Relaxed structures from a DFT study of Zr at the (10-11)[1-210] symmetric tilt grain boundary in hcp Ru

They can include metastable forms and reference structures, such as a clean host or a free molecule. Learned potentials proposed many of the starting structures, and made any amorphous part.

A periodic cell (Ru139Zr), relaxed in r2SCAN with the first 20 atoms held:
140
Lattice="6.7603 -4.8633 0 6.7603 4.8633 0 0 0 28.8611" pbc="T T T"
Ru 6.084 -2.667 0
Ru 8.788 -2.667 0
Ru 2.028 -0.428 0
Ru 4.732 -0.428 0
Ru 7.436 -0.428 0
Ru 10.14 -0.428 0
Ru 12.844 -0.428 0
Ru 4.732 2.196 0
Ru 7.436 2.196 0
Ru 10.14 2.196 0
Ru 7.436 -4.095 1.885
Ru 3.38 0.768 1.885
Ru 6.084 0.768 1.885
Ru 8.788 0.768 1.885
Ru 11.492 0.768 1.885
Ru 7.436 -4.095 26.977
Ru 3.38 0.768 26.977
Ru 6.084 0.768 26.977
Ru 8.788 0.768 26.977
Ru 11.492 0.768 26.977
Ru 4.73 -1.519 2.273
Ru 7.435 -1.518 2.273
Ru 10.139 -1.518 2.273
Ru 6.083 3.345 2.273
Ru 8.786 3.345 2.273
Ru 6.083 -3.008 3.97
Ru 8.789 -3.009 3.968
Ru 4.732 1.854 3.967
Ru 7.435 1.854 3.968
Ru 10.139 1.855 3.968
Ru 0.674 -0.391 4.29
Ru 3.38 -0.393 4.29
Ru 6.083 -0.393 4.29
Ru 8.787 -0.392 4.29
Ru 11.492 -0.391 4.29
Ru 4.733 -1.882 6.005
Ru 7.433 -1.881 6.005
Ru 10.139 -1.879 6.006
Ru 6.083 2.983 6.006
Ru 8.787 2.984 6.006
Ru 6.082 -4.125 6.353
Ru 2.025 0.742 6.352
Ru 4.73 0.741 6.352
Ru 7.434 0.741 6.352
Ru 10.139 0.742 6.352
Ru 3.377 -0.751 8.052
Ru 6.083 -0.757 8.058
Ru 8.789 -0.751 8.052
Ru 11.49 -0.754 8.052
Ru 7.436 4.109 8.051
Ru 4.728 -2.995 8.399
Ru 7.435 -2.995 8.399
Ru 3.379 1.868 8.394
Ru 6.082 1.867 8.399
Ru 8.785 1.868 8.394
Ru 2.035 0.379 10.111
Ru 4.732 0.382 10.099
Ru 7.432 0.382 10.098
Ru 10.129 0.38 10.111
Ru 12.842 0.368 10.124
Ru 3.38 -1.873 10.435
Ru 6.081 -1.874 10.449
Ru 8.783 -1.874 10.435
Ru 4.723 2.992 10.442
Ru 7.439 2.992 10.441
Ru 4.722 -3.382 12.12
Ru 7.442 -3.382 12.121
Ru 6.082 1.492 12.135
Ru 3.369 1.513 12.159
Ru 8.796 1.512 12.159
Ru 2.031 -0.787 12.529
Ru 10.131 -0.787 12.529
Ru 4.703 -0.741 12.475
Ru 7.459 -0.74 12.474
Ru 6.081 4.092 12.539
Ru 3.312 -2.233 14.431
Zr 6.082 -2.21 14.431
Ru 8.852 -2.234 14.431
Ru 0.69 0.365 14.431
Ru 3.401 0.371 14.43
Ru 8.762 0.371 14.43
Ru 11.472 0.365 14.431
Ru 6.081 0.457 14.431
Ru 4.728 2.634 14.431
Ru 7.435 2.634 14.431
Ru 2.03 -0.788 16.332
Ru 10.131 -0.788 16.332
Ru 6.08 4.092 16.322
Ru 4.702 -0.74 16.387
Ru 7.458 -0.74 16.387
Ru 4.722 -3.381 16.741
Ru 7.442 -3.381 16.74
Ru 3.369 1.513 16.702
Ru 6.082 1.493 16.726
Ru 8.796 1.513 16.703
Ru 3.381 -1.873 18.426
Ru 6.082 -1.874 18.412
Ru 8.783 -1.874 18.426
Ru 4.723 2.992 18.42
Ru 7.439 2.993 18.42
Ru 2.034 0.378 18.75
Ru 12.842 0.368 18.737
Ru 4.732 0.381 18.763
Ru 7.432 0.381 18.763
Ru 10.129 0.379 18.75
Ru 4.728 -2.996 20.463
Ru 7.435 -2.996 20.462
Ru 3.378 1.867 20.467
Ru 6.082 1.866 20.462
Ru 8.785 1.867 20.467
Ru 3.376 -0.752 20.81
Ru 6.082 -0.758 20.804
Ru 8.789 -0.751 20.81
Ru 11.49 -0.755 20.81
Ru 7.435 4.109 20.81
Ru 6.083 -4.125 22.509
Ru 2.026 0.743 22.509
Ru 4.73 0.742 22.509
Ru 7.434 0.742 22.509
Ru 10.139 0.742 22.509
Ru 4.733 -1.881 22.857
Ru 7.434 -1.881 22.858
Ru 10.14 -1.878 22.856
Ru 6.083 2.984 22.856
Ru 8.787 2.985 22.856
Ru 0.675 -0.391 24.572
Ru 3.38 -0.392 24.572
Ru 6.083 -0.392 24.572
Ru 8.787 -0.392 24.572
Ru 11.492 -0.391 24.572
Ru 6.083 -3.008 24.892
Ru 8.788 -3.009 24.894
Ru 4.732 1.854 24.894
Ru 7.435 1.854 24.894
Ru 10.139 1.854 24.894
Ru 4.73 -1.519 26.588
Ru 7.435 -1.519 26.588
Ru 10.139 -1.52 26.589
Ru 6.083 3.344 26.589
Ru 8.787 3.344 26.589

A periodic cell (Ru139Zr), relaxed in r2SCAN with the first 20 atoms held:
140
Lattice="6.7603 -4.8633 0 6.7603 4.8633 0 0 0 28.8611" pbc="T T T"
Ru 6.084 -2.667 0
Ru 8.788 -2.667 0
Ru 2.028 -0.428 0
Ru 4.732 -0.428 0
Ru 7.436 -0.428 0
Ru 10.14 -0.428 0
Ru 12.844 -0.428 0
Ru 4.732 2.196 0
Ru 7.436 2.196 0
Ru 10.14 2.196 0
Ru 7.436 -4.095 1.885
Ru 3.38 0.768 1.885
Ru 6.084 0.768 1.885
Ru 8.788 0.768 1.885
Ru 11.492 0.768 1.885
Ru 7.436 -4.095 26.977
Ru 3.38 0.768 26.977
Ru 6.084 0.768 26.977
Ru 8.788 0.768 26.977
Ru 11.492 0.768 26.977
Ru 4.731 -1.518 2.273
Ru 7.435 -1.519 2.273
Ru 10.138 -1.518 2.273
Ru 6.083 3.345 2.273
Ru 8.787 3.345 2.273
Ru 6.085 -3.01 3.965
Ru 8.785 -3.009 3.965
Ru 4.731 1.855 3.969
Ru 7.435 1.856 3.969
Ru 10.139 1.855 3.969
Ru 0.675 -0.393 4.289
Ru 3.378 -0.389 4.29
Ru 6.083 -0.392 4.29
Ru 8.787 -0.392 4.291
Ru 11.492 -0.389 4.29
Ru 4.727 -1.878 6.005
Ru 7.435 -1.881 6.013
Ru 10.142 -1.878 6.005
Ru 6.082 2.984 6.002
Ru 8.787 2.984 6.002
Ru 4.73 0.742 6.348
Ru 10.137 0.742 6.348
Ru 6.08 -4.12 6.352
Ru 2.027 0.743 6.352
Ru 7.434 0.741 6.354
Ru 6.088 -0.748 8.034
Ru 8.781 -0.748 8.034
Ru 3.384 -0.75 8.058
Ru 11.484 -0.749 8.058
Ru 7.434 4.104 8.064
Ru 4.733 -2.992 8.39
Ru 7.433 -2.995 8.419
Ru 3.373 1.871 8.391
Ru 6.08 1.867 8.403
Ru 8.786 1.866 8.403
Ru 2.042 0.35 10.082
Ru 4.716 0.388 10.124
Ru 7.433 0.361 10.125
Ru 10.151 0.388 10.124
Ru 12.825 0.35 10.082
Ru 6.049 -1.84 10.41
Ru 8.817 -1.838 10.41
Ru 3.369 -1.877 10.452
Ru 4.737 2.986 10.451
Ru 7.433 3.003 10.452
Ru 6.082 1.486 12.141
Ru 8.785 1.486 12.141
Zr 7.434 -3.325 12.214
Ru 3.432 1.49 12.164
Ru 11.436 1.49 12.164
Ru 7.432 -0.683 12.543
Ru 2.056 -0.851 12.562
Ru 4.749 -0.807 12.551
Ru 10.115 -0.807 12.551
Ru 6.047 4.013 12.562
Ru 3.361 0.394 14.433
Ru 6.073 0.408 14.444
Ru 8.792 0.407 14.444
Ru 11.504 0.394 14.433
Ru 7.433 2.648 14.406
Ru 3.396 -2.23 14.462
Ru 6.063 -2.208 14.534
Ru 8.802 -2.208 14.535
Ru 0.672 0.369 14.492
Ru 4.709 2.634 14.461
Ru 4.719 -0.773 16.344
Ru 7.432 -0.78 16.339
Ru 10.145 -0.773 16.344
Ru 2.026 -0.785 16.358
Ru 6.077 4.079 16.358
Ru 4.728 -3.366 16.715
Ru 7.433 -3.356 16.735
Ru 3.378 1.497 16.716
Ru 6.081 1.504 16.731
Ru 8.786 1.504 16.731
Ru 3.378 -1.871 18.423
Ru 6.078 -1.871 18.424
Ru 8.788 -1.871 18.424
Ru 4.727 2.992 18.423
Ru 7.433 2.989 18.428
Ru 4.731 0.377 18.748
Ru 7.433 0.375 18.747
Ru 10.135 0.378 18.748
Ru 2.026 0.373 18.753
Ru 12.84 0.373 18.754
Ru 4.729 -3.001 20.464
Ru 7.433 -2.998 20.463
Ru 3.376 1.862 20.464
Ru 6.081 1.864 20.465
Ru 8.785 1.865 20.465
Ru 3.378 -0.757 20.809
Ru 6.081 -0.756 20.81
Ru 8.787 -0.756 20.81
Ru 11.49 -0.757 20.809
Ru 7.434 4.106 20.81
Ru 6.082 -4.123 22.509
Ru 2.026 0.74 22.509
Ru 4.73 0.739 22.51
Ru 7.434 0.74 22.51
Ru 10.138 0.739 22.51
Ru 4.732 -1.881 22.856
Ru 7.435 -1.881 22.857
Ru 10.138 -1.881 22.857
Ru 6.082 2.982 22.857
Ru 8.787 2.982 22.856
Ru 0.675 -0.393 24.572
Ru 3.379 -0.393 24.572
Ru 6.083 -0.392 24.572
Ru 8.787 -0.392 24.572
Ru 11.491 -0.393 24.572
Ru 6.083 -3.01 24.893
Ru 8.787 -3.01 24.893
Ru 4.731 1.854 24.895
Ru 7.435 1.854 24.894
Ru 10.139 1.854 24.895
Ru 4.731 -1.52 26.589
Ru 7.435 -1.52 26.589
Ru 10.139 -1.52 26.589
Ru 6.083 3.344 26.589
Ru 8.787 3.344 26.589

A periodic cell (Ru139Zr), relaxed in r2SCAN with the first 20 atoms held:
140
Lattice="6.7603 -4.8633 0 6.7603 4.8633 0 0 0 28.8611" pbc="T T T"
Ru 6.084 -2.667 0
Ru 8.788 -2.667 0
Ru 2.028 -0.428 0
Ru 4.732 -0.428 0
Ru 7.436 -0.428 0
Ru 10.14 -0.428 0
Ru 12.844 -0.428 0
Ru 4.732 2.196 0
Ru 7.436 2.196 0
Ru 10.14 2.196 0
Ru 7.436 -4.095 1.885
Ru 3.38 0.768 1.885
Ru 6.084 0.768 1.885
Ru 8.788 0.768 1.885
Ru 11.492 0.768 1.885
Ru 7.436 -4.095 26.977
Ru 3.38 0.768 26.977
Ru 6.084 0.768 26.977
Ru 8.788 0.768 26.977
Ru 11.492 0.768 26.977
Ru 4.73 -1.519 2.273
Ru 7.435 -1.518 2.275
Ru 10.139 -1.519 2.273
Ru 6.083 3.345 2.272
Ru 8.787 3.345 2.272
Ru 6.084 -3.008 3.968
Ru 8.788 -3.008 3.968
Ru 4.732 1.855 3.969
Ru 7.436 1.854 3.969
Ru 10.139 1.855 3.969
Ru 0.675 -0.39 4.29
Ru 3.378 -0.391 4.29
Ru 6.085 -0.393 4.289
Ru 8.785 -0.393 4.289
Ru 11.492 -0.391 4.29
Ru 4.731 -1.882 6.005
Ru 7.435 -1.879 6.009
Ru 10.14 -1.882 6.005
Ru 6.082 2.984 6.004
Ru 8.789 2.984 6.004
Ru 6.081 -4.126 6.349
Ru 2.027 0.738 6.349
Ru 4.726 0.741 6.352
Ru 7.434 0.74 6.355
Ru 10.142 0.741 6.352
Ru 6.079 -0.748 8.05
Ru 8.791 -0.749 8.05
Ru 3.381 -0.761 8.054
Ru 11.489 -0.761 8.054
Ru 7.435 4.104 8.06
Ru 4.73 -3.003 8.396
Ru 7.434 -3.006 8.408
Ru 3.378 1.86 8.396
Ru 6.076 1.876 8.394
Ru 8.792 1.876 8.393
Ru 2.027 0.364 10.124
Ru 4.74 0.382 10.137
Ru 7.435 0.404 10.083
Ru 10.128 0.382 10.137
Ru 12.841 0.365 10.124
Ru 3.389 -1.864 10.438
Ru 6.051 -1.886 10.406
Ru 8.817 -1.886 10.406
Ru 4.718 2.999 10.438
Ru 7.434 2.972 10.464
Ru 7.434 -3.462 12.133
Ru 4.751 -3.347 12.156
Ru 3.357 1.516 12.157
Ru 6.053 1.538 12.161
Ru 8.815 1.538 12.161
Zr 7.433 -0.853 12.53
Ru 4.667 -0.78 12.537
Ru 10.199 -0.78 12.537
Ru 2.028 -0.787 12.561
Ru 6.077 4.077 12.561
Ru 3.381 -2.204 14.445
Ru 0.673 0.403 14.448
Ru 3.384 0.408 14.441
Ru 11.483 0.409 14.441
Ru 4.726 2.659 14.444
Ru 6.065 -2.244 14.542
Ru 8.803 -2.244 14.542
Ru 6.07 0.432 14.467
Ru 8.797 0.432 14.467
Ru 7.434 2.637 14.458
Ru 2.024 -0.774 16.337
Ru 4.726 -0.773 16.35
Ru 7.431 -0.779 16.323
Ru 10.138 -0.774 16.349
Ru 6.08 4.09 16.337
Ru 4.724 -3.355 16.727
Ru 7.434 -3.357 16.717
Ru 3.382 1.509 16.726
Ru 6.085 1.516 16.742
Ru 8.782 1.515 16.742
Ru 3.381 -1.864 18.428
Ru 6.081 -1.865 18.425
Ru 8.786 -1.865 18.425
Ru 4.726 2.999 18.428
Ru 7.434 2.994 18.421
Ru 7.433 0.38 18.744
Ru 2.027 0.378 18.751
Ru 4.728 0.382 18.751
Ru 10.138 0.382 18.751
Ru 12.839 0.378 18.751
Ru 4.73 -2.993 20.463
Ru 7.433 -2.998 20.463
Ru 3.376 1.87 20.463
Ru 6.081 1.868 20.465
Ru 8.785 1.868 20.464
Ru 3.377 -0.752 20.809
Ru 6.084 -0.752 20.812
Ru 8.784 -0.752 20.812
Ru 11.491 -0.752 20.809
Ru 7.434 4.11 20.807
Ru 6.082 -4.119 22.51
Ru 2.025 0.744 22.51
Ru 4.73 0.743 22.51
Ru 7.434 0.743 22.51
Ru 10.138 0.743 22.51
Ru 4.731 -1.877 22.857
Ru 7.435 -1.877 22.855
Ru 10.139 -1.877 22.857
Ru 6.083 2.986 22.857
Ru 8.787 2.986 22.857
Ru 0.675 -0.39 24.573
Ru 3.379 -0.39 24.572
Ru 6.083 -0.39 24.572
Ru 8.787 -0.39 24.572
Ru 11.491 -0.39 24.572
Ru 6.083 -3.008 24.895
Ru 8.787 -3.008 24.895
Ru 4.731 1.856 24.893
Ru 7.435 1.856 24.893
Ru 10.139 1.856 24.893
Ru 4.73 -1.519 26.589
Ru 7.435 -1.519 26.589
Ru 10.139 -1.519 26.589
Ru 6.083 3.344 26.589
Ru 8.787 3.345 26.589

A periodic cell (Ru139Zr), relaxed in r2SCAN with the first 20 atoms held:
140
Lattice="6.7603 -4.8633 0 6.7603 4.8633 0 0 0 28.8611" pbc="T T T"
Ru 6.084 -2.667 0
Ru 8.788 -2.667 0
Ru 2.028 -0.428 0
Ru 4.732 -0.428 0
Ru 7.436 -0.428 0
Ru 10.14 -0.428 0
Ru 12.844 -0.428 0
Ru 4.732 2.196 0
Ru 7.436 2.196 0
Ru 10.14 2.196 0
Ru 7.436 -4.095 1.885
Ru 3.38 0.768 1.885
Ru 6.084 0.768 1.885
Ru 8.788 0.768 1.885
Ru 11.492 0.768 1.885
Ru 7.436 -4.095 26.977
Ru 3.38 0.768 26.977
Ru 6.084 0.768 26.977
Ru 8.788 0.768 26.977
Ru 11.492 0.768 26.977
Ru 4.73 -1.518 2.273
Ru 7.435 -1.517 2.274
Ru 10.139 -1.518 2.273
Ru 6.082 3.344 2.272
Ru 8.787 3.344 2.272
Ru 6.083 -3.009 3.967
Ru 8.788 -3.009 3.967
Ru 4.731 1.854 3.968
Ru 7.435 1.856 3.968
Ru 10.139 1.855 3.969
Ru 0.675 -0.39 4.292
Ru 3.379 -0.392 4.29
Ru 6.083 -0.392 4.289
Ru 8.786 -0.392 4.289
Ru 11.491 -0.392 4.29
Ru 4.731 -1.879 6.008
Ru 7.435 -1.881 6.006
Ru 10.138 -1.879 6.008
Ru 6.083 2.984 6.006
Ru 8.786 2.984 6.006
Ru 6.083 -4.124 6.35
Ru 2.024 0.74 6.35
Ru 4.73 0.742 6.353
Ru 7.434 0.743 6.352
Ru 10.137 0.742 6.353
Ru 6.082 -0.752 8.049
Ru 8.787 -0.753 8.048
Ru 3.378 -0.755 8.052
Ru 11.491 -0.754 8.052
Ru 7.434 4.111 8.055
Ru 4.727 -2.995 8.398
Ru 7.433 -2.993 8.401
Ru 3.38 1.868 8.398
Ru 6.081 1.865 8.395
Ru 8.786 1.864 8.396
Ru 2.029 0.384 10.113
Ru 4.73 0.376 10.113
Ru 7.433 0.378 10.122
Ru 10.138 0.376 10.113
Ru 12.837 0.383 10.114
Ru 3.375 -1.875 10.441
Ru 6.071 -1.855 10.428
Ru 8.795 -1.854 10.428
Ru 4.731 2.988 10.441
Ru 7.433 2.989 10.455
Ru 4.74 -3.367 12.146
Ru 7.433 -3.337 12.086
Ru 3.367 1.496 12.146
Ru 6.081 1.492 12.149
Ru 8.786 1.492 12.149
Ru 2.077 -0.811 12.484
Ru 4.729 -0.781 12.52
Ru 7.432 -0.791 12.547
Ru 10.136 -0.78 12.52
Ru 6.028 4.053 12.485
Ru 3.358 -2.183 14.431
Ru 6.06 -2.155 14.431
Ru 8.805 -2.156 14.43
Zr 0.673 0.419 14.431
Ru 3.427 0.421 14.43
Ru 6.076 0.416 14.43
Ru 8.789 0.416 14.43
Ru 11.438 0.421 14.43
Ru 7.433 2.584 14.43
Ru 4.747 2.681 14.431
Ru 4.728 -0.781 16.341
Ru 7.432 -0.791 16.314
Ru 10.135 -0.781 16.341
Ru 2.076 -0.81 16.377
Ru 6.027 4.053 16.377
Ru 4.739 -3.366 16.715
Ru 3.366 1.496 16.715
Ru 6.08 1.493 16.712
Ru 8.785 1.493 16.712
Ru 7.432 -3.335 16.776
Ru 3.374 -1.875 18.42
Ru 6.07 -1.854 18.433
Ru 8.795 -1.854 18.433
Ru 4.731 2.988 18.421
Ru 7.433 2.99 18.406
Ru 2.028 0.383 18.748
Ru 4.729 0.376 18.748
Ru 7.432 0.377 18.739
Ru 10.137 0.376 18.748
Ru 12.837 0.383 18.747
Ru 4.726 -2.996 20.462
Ru 7.433 -2.995 20.46
Ru 3.38 1.867 20.463
Ru 6.08 1.863 20.465
Ru 8.785 1.863 20.465
Ru 3.377 -0.755 20.81
Ru 6.081 -0.753 20.813
Ru 8.786 -0.753 20.813
Ru 11.49 -0.755 20.81
Ru 7.434 4.11 20.806
Ru 6.083 -4.123 22.511
Ru 2.025 0.741 22.511
Ru 4.73 0.742 22.508
Ru 7.434 0.743 22.51
Ru 10.137 0.742 22.508
Ru 4.732 -1.878 22.854
Ru 7.435 -1.881 22.856
Ru 10.138 -1.878 22.854
Ru 6.083 2.984 22.856
Ru 8.786 2.985 22.856
Ru 0.675 -0.39 24.57
Ru 3.379 -0.391 24.572
Ru 6.083 -0.391 24.573
Ru 8.787 -0.391 24.573
Ru 11.491 -0.391 24.572
Ru 6.082 -3.009 24.894
Ru 8.788 -3.009 24.895
Ru 4.731 1.854 24.893
Ru 7.435 1.855 24.893
Ru 10.139 1.854 24.893
Ru 4.73 -1.519 26.588
Ru 7.435 -1.518 26.587
Ru 10.139 -1.519 26.588
Ru 6.082 3.343 26.589
Ru 8.787 3.343 26.59

A slab (Ru139Zr), relaxed in r2SCAN with the first 20 atoms held:
140
Lattice="6.7603 -4.8633 0 6.7603 4.8633 0 0 0 39.89" pbc="T T F"
Ru 7.432 -4.081 17.035
Ru 3.376 0.782 17.035
Ru 6.08 0.782 17.035
Ru 8.784 0.782 17.035
Ru 11.488 0.782 17.035
Ru 6.08 -2.662 18.92
Ru 8.784 -2.662 18.92
Ru 2.024 -0.418 18.92
Ru 4.728 -0.418 18.92
Ru 7.432 -0.418 18.92
Ru 10.136 -0.418 18.92
Ru 12.84 -0.418 18.92
Ru 4.728 2.201 18.92
Ru 7.432 2.201 18.92
Ru 10.136 2.201 18.92
Ru 7.432 -4.086 20.806
Ru 3.376 0.777 20.806
Ru 6.08 0.777 20.806
Ru 8.784 0.777 20.806
Ru 11.488 0.777 20.806
Ru 2.023 -0.717 6.504
Ru 4.727 -0.717 6.504
Ru 7.431 -0.717 6.504
Ru 10.135 -0.717 6.504
Ru 6.079 4.146 6.504
Ru 4.726 -3.374 6.784
Ru 7.43 -3.374 6.784
Ru 3.374 1.489 6.784
Ru 6.078 1.489 6.784
Ru 8.782 1.489 6.784
Ru 3.374 -1.84 8.44
Ru 6.078 -1.84 8.44
Ru 8.782 -1.84 8.44
Ru 4.726 3.024 8.44
Ru 7.43 3.024 8.44
Ru 2.021 0.397 8.765
Ru 4.725 0.397 8.765
Ru 7.429 0.397 8.765
Ru 10.133 0.397 8.765
Ru 12.837 0.397 8.765
Ru 4.726 -2.984 10.515
Ru 7.43 -2.984 10.515
Ru 3.374 1.879 10.515
Ru 6.078 1.879 10.515
Ru 8.782 1.879 10.515
Ru 3.375 -0.74 10.855
Ru 6.079 -0.74 10.854
Ru 8.783 -0.74 10.854
Ru 11.487 -0.74 10.855
Ru 7.431 4.123 10.854
Ru 6.079 -4.108 12.553
Ru 2.023 0.755 12.553
Ru 4.727 0.755 12.553
Ru 7.431 0.755 12.553
Ru 10.135 0.755 12.553
Ru 4.727 -1.864 12.904
Ru 7.431 -1.864 12.904
Ru 10.135 -1.864 12.904
Ru 6.079 2.999 12.904
Ru 8.783 2.999 12.904
Ru 0.671 -0.38 14.626
Ru 3.375 -0.38 14.626
Ru 6.079 -0.38 14.626
Ru 8.783 -0.38 14.626
Ru 11.487 -0.38 14.626
Ru 6.079 -2.996 14.942
Ru 8.784 -2.996 14.942
Ru 4.727 1.867 14.942
Ru 7.432 1.867 14.942
Ru 10.136 1.867 14.942
Ru 4.727 -1.507 16.642
Ru 7.431 -1.507 16.642
Ru 10.135 -1.507 16.642
Ru 6.079 3.356 16.642
Ru 8.783 3.356 16.642
Ru 4.727 -1.509 21.198
Ru 7.431 -1.508 21.199
Ru 10.136 -1.509 21.198
Ru 6.079 3.354 21.197
Ru 8.783 3.354 21.197
Ru 6.079 -2.998 22.895
Ru 8.785 -2.998 22.895
Ru 4.728 1.864 22.897
Ru 7.432 1.865 22.897
Ru 10.136 1.864 22.897
Ru 0.671 -0.381 23.219
Ru 3.376 -0.382 23.218
Ru 6.08 -0.382 23.217
Ru 8.783 -0.381 23.217
Ru 11.487 -0.381 23.218
Ru 4.728 -1.868 24.941
Ru 7.431 -1.869 24.94
Ru 10.134 -1.868 24.941
Ru 6.079 2.996 24.937
Ru 8.784 2.995 24.938
Ru 6.08 -4.112 25.28
Ru 2.021 0.752 25.28
Ru 4.727 0.754 25.285
Ru 7.431 0.753 25.283
Ru 10.135 0.754 25.285
Ru 3.374 -0.739 26.989
Ru 6.078 -0.739 26.989
Ru 8.785 -0.739 26.989
Ru 11.488 -0.739 26.989
Ru 7.431 4.126 26.992
Ru 4.723 -2.984 27.338
Ru 7.431 -2.988 27.34
Ru 3.378 1.879 27.338
Ru 6.081 1.881 27.331
Ru 8.781 1.881 27.331
Ru 2.026 0.39 29.042
Ru 4.731 0.375 29.038
Ru 7.431 0.383 29.042
Ru 10.132 0.375 29.038
Ru 12.836 0.39 29.042
Ru 3.374 -1.862 29.381
Ru 6.082 -1.856 29.382
Ru 8.779 -1.856 29.381
Ru 4.727 3.002 29.382
Ru 7.431 3.005 29.393
Ru 4.739 -3.34 31.124
Ru 7.43 -3.349 31.144
Ru 3.36 1.523 31.124
Ru 6.072 1.506 31.117
Ru 8.788 1.506 31.116
Ru 2.031 -0.718 31.433
Ru 4.718 -0.718 31.442
Ru 7.431 -0.738 31.45
Ru 10.143 -0.719 31.442
Ru 6.07 4.146 31.433
Ru 3.331 -2.199 33.124
Ru 6.064 -2.228 33.1
Ru 8.797 -2.228 33.101
Ru 7.431 2.53 33.094
Ru 4.77 2.665 33.123
Ru 3.411 0.446 33.393
Ru 6.062 0.394 33.397
Ru 8.8 0.394 33.396
Ru 11.452 0.445 33.393
Zr 0.671 0.213 33.805

A slab (Ru139Zr), relaxed in r2SCAN with the first 20 atoms held:
140
Lattice="6.7603 -4.8633 0 6.7603 4.8633 0 0 0 39.89" pbc="T T F"
Ru 7.432 -4.081 17.035
Ru 3.376 0.782 17.035
Ru 6.08 0.782 17.035
Ru 8.784 0.782 17.035
Ru 11.488 0.782 17.035
Ru 6.08 -2.662 18.92
Ru 8.784 -2.662 18.92
Ru 2.024 -0.418 18.92
Ru 4.728 -0.418 18.92
Ru 7.432 -0.418 18.92
Ru 10.136 -0.418 18.92
Ru 12.84 -0.418 18.92
Ru 4.728 2.201 18.92
Ru 7.432 2.201 18.92
Ru 10.136 2.201 18.92
Ru 7.432 -4.086 20.806
Ru 3.376 0.777 20.806
Ru 6.08 0.777 20.806
Ru 8.784 0.777 20.806
Ru 11.488 0.777 20.806
Ru 2.024 -0.717 6.503
Ru 4.728 -0.717 6.503
Ru 7.432 -0.717 6.503
Ru 10.137 -0.717 6.503
Ru 6.08 4.147 6.503
Ru 4.727 -3.374 6.783
Ru 7.431 -3.374 6.783
Ru 3.375 1.489 6.783
Ru 6.079 1.489 6.783
Ru 8.783 1.489 6.783
Ru 3.375 -1.839 8.44
Ru 6.079 -1.839 8.44
Ru 8.783 -1.839 8.44
Ru 4.727 3.024 8.44
Ru 7.431 3.024 8.44
Ru 2.022 0.398 8.764
Ru 4.726 0.398 8.764
Ru 7.43 0.398 8.764
Ru 10.134 0.398 8.764
Ru 12.839 0.398 8.764
Ru 4.727 -2.984 10.515
Ru 7.431 -2.984 10.515
Ru 3.375 1.879 10.515
Ru 6.079 1.88 10.515
Ru 8.783 1.879 10.515
Ru 3.376 -0.74 10.854
Ru 6.08 -0.74 10.854
Ru 8.784 -0.74 10.854
Ru 11.488 -0.74 10.854
Ru 7.432 4.123 10.854
Ru 6.08 -4.108 12.553
Ru 2.024 0.755 12.553
Ru 4.728 0.755 12.553
Ru 7.432 0.756 12.553
Ru 10.136 0.756 12.553
Ru 4.728 -1.864 12.903
Ru 7.432 -1.864 12.903
Ru 10.136 -1.864 12.903
Ru 6.08 2.999 12.903
Ru 8.784 2.999 12.903
Ru 0.672 -0.38 14.626
Ru 3.376 -0.38 14.626
Ru 6.08 -0.38 14.626
Ru 8.784 -0.38 14.626
Ru 11.488 -0.38 14.626
Ru 6.08 -2.996 14.942
Ru 8.784 -2.996 14.942
Ru 4.728 1.867 14.941
Ru 7.432 1.867 14.941
Ru 10.136 1.867 14.942
Ru 4.727 -1.507 16.642
Ru 7.432 -1.507 16.642
Ru 10.136 -1.507 16.642
Ru 6.079 3.356 16.642
Ru 8.784 3.356 16.642
Ru 4.728 -1.508 21.198
Ru 7.431 -1.508 21.198
Ru 10.136 -1.509 21.198
Ru 6.08 3.355 21.198
Ru 8.783 3.354 21.198
Ru 6.08 -2.998 22.898
Ru 8.785 -2.999 22.896
Ru 4.728 1.865 22.897
Ru 7.432 1.864 22.897
Ru 10.136 1.864 22.896
Ru 0.671 -0.381 23.218
Ru 3.375 -0.382 23.217
Ru 6.08 -0.382 23.218
Ru 8.784 -0.382 23.217
Ru 11.488 -0.381 23.218
Ru 4.728 -1.869 24.938
Ru 7.432 -1.868 24.938
Ru 10.137 -1.868 24.94
Ru 6.08 2.995 24.939
Ru 8.783 2.995 24.94
Ru 6.08 -4.111 25.284
Ru 2.024 0.753 25.284
Ru 4.726 0.75 25.285
Ru 7.433 0.751 25.285
Ru 10.135 0.753 25.284
Ru 3.375 -0.74 26.995
Ru 6.08 -0.744 26.993
Ru 8.785 -0.739 26.995
Ru 11.486 -0.74 26.986
Ru 7.434 4.123 26.987
Ru 4.727 -2.982 27.334
Ru 7.432 -2.983 27.334
Ru 3.374 1.877 27.335
Ru 6.08 1.873 27.336
Ru 8.785 1.877 27.335
Ru 2.02 0.391 29.049
Ru 4.73 0.384 29.032
Ru 7.43 0.385 29.032
Ru 10.139 0.391 29.049
Ru 12.84 0.376 29.037
Ru 3.377 -1.859 29.391
Ru 6.079 -1.869 29.393
Ru 8.782 -1.859 29.392
Ru 4.723 3 29.375
Ru 7.435 3 29.375
Ru 4.743 -3.352 31.122
Ru 7.415 -3.353 31.122
Ru 3.384 1.512 31.126
Ru 6.078 1.526 31.101
Ru 8.774 1.512 31.125
Ru 2.04 -0.723 31.445
Ru 10.12 -0.724 31.444
Ru 6.079 4.158 31.428
Ru 4.732 -0.721 31.453
Ru 7.427 -0.72 31.452
Ru 3.347 -2.306 33.108
Ru 8.811 -2.306 33.107
Ru 4.709 2.652 33.105
Ru 7.45 2.651 33.105
Ru 0.615 0.372 33.409
Ru 3.421 0.365 33.405
Ru 8.739 0.365 33.404
Ru 11.543 0.372 33.408
Ru 6.079 0.535 33.397
Zr 6.08 -2.031 33.61
